Relaxed point defects in InGa3O6 (Cm)

Each is one defect in a periodic cell, named by the atoms that it adds and removes. Nearby atoms may have rearranged, and its site needn't be the most stable one. Unless it was free, the lattice is the bulk crystal's, which may come from another functional.

One O vacancy (Ga30In10O59), relaxed in HSE06:
99
Lattice="4.9824 -7.8309 5.7699 9.9649 0 11.5398 -2.6451 0 11.5687" pbc="T T T"
In 1.565 0 1.852
O 1.48 -1.573 3.375
Ga 3.448 -1.565 4.006
O -0.903 0 4.266
O 3.163 -3.137 5.13
O 3.158 0 5.143
O 0.616 -1.575 6.3
Ga 3.548 -6.262 6.938
Ga 3.509 -3.135 6.94
Ga 3.508 0 6.958
O 4.465 -4.693 7.205
O 4.443 -1.569 7.215
In 6.548 -4.69 7.606
In 6.516 -1.557 7.647
In 0.217 0 7.625
O 2.285 -3.143 8.355
O 2.275 0 8.364
O 6.463 -6.258 9.145
O 6.457 -3.136 9.143
O 0.154 -1.573 9.15
O 6.449 0 9.221
Ga 8.431 -6.266 9.776
Ga 2.106 -4.696 9.763
Ga 2.135 -1.556 9.78
O 4.063 -4.7 10.033
O 4.085 -1.539 10.083
O -2.222 0 10.064
Ga 5.023 -6.261 10.344
Ga 5.008 -3.128 10.327
Ga 5.08 0 10.576
O 8.146 -4.694 10.9
O 1.832 -3.131 10.907
O 8.146 -1.564 10.905
O 1.819 0 10.918
O 5.599 -6.256 12.07
O 5.602 -3.119 12.051
O -0.687 -1.567 12.084
Ga 2.175 -6.265 12.711
Ga 8.492 -4.695 12.709
Ga 2.187 -3.134 12.719
Ga 8.53 -1.569 12.708
Ga 2.169 0 12.727
O 9.425 -6.262 12.985
O 3.123 -4.702 12.976
O 9.448 -3.138 12.975
O 3.122 -1.561 12.986
O 9.462 0 12.967
In 5.223 -1.49 13.295
In 11.498 -6.274 13.417
In 5.203 -4.681 13.399
In 11.531 -3.141 13.376
O 7.268 -4.688 14.125
O 0.97 -3.138 14.143
O 7.255 -1.529 14.075
O 0.964 0 14.154
O 5.136 -6.258 14.92
O 11.44 -4.695 14.913
O 5.137 -3.087 14.888
O 5.131 0 14.916
Ga 7.088 -3.135 15.533
Ga 7.111 0 15.526
Ga 7.117 -6.275 15.55
Ga 0.815 -4.697 15.559
O 2.768 -4.69 15.835
O 9.046 -3.13 15.803
O 2.749 -1.561 15.84
O 9.068 -6.292 15.853
Ga 3.711 -6.263 16.13
Ga 9.99 -4.703 16.096
Ga 3.721 -3.117 16.121
Ga 10.006 -1.57 16.114
Ga 3.705 0 16.139
O 13.128 -6.267 16.675
O 6.815 -4.7 16.677
O 6.825 -1.565 16.662
O 10.584 -4.711 17.821
O 4.296 -6.264 17.854
O 4.293 -3.111 17.852
O 4.282 0 17.871
Ga 7.17 -4.697 18.489
Ga 7.158 -1.566 18.481
O 8.106 -3.129 18.746
O 8.099 0 18.744
O 8.105 -6.27 18.755
In 10.206 -6.341 19.064
In 10.185 -3.15 19.169
O 12.238 -6.302 19.844
O 5.953 -4.693 19.913
O 5.945 -1.565 19.913
O 10.119 -4.744 20.658
Ga 5.797 -3.134 21.329
Ga 5.791 0 21.324
O 7.732 -6.27 21.61
O 7.75 -3.14 21.605
Ga 8.704 -4.714 21.891
Ga 8.693 -1.568 21.9
O 11.808 -6.266 22.432
O 9.275 -4.72 23.622
O 10.927 -6.266 25.683
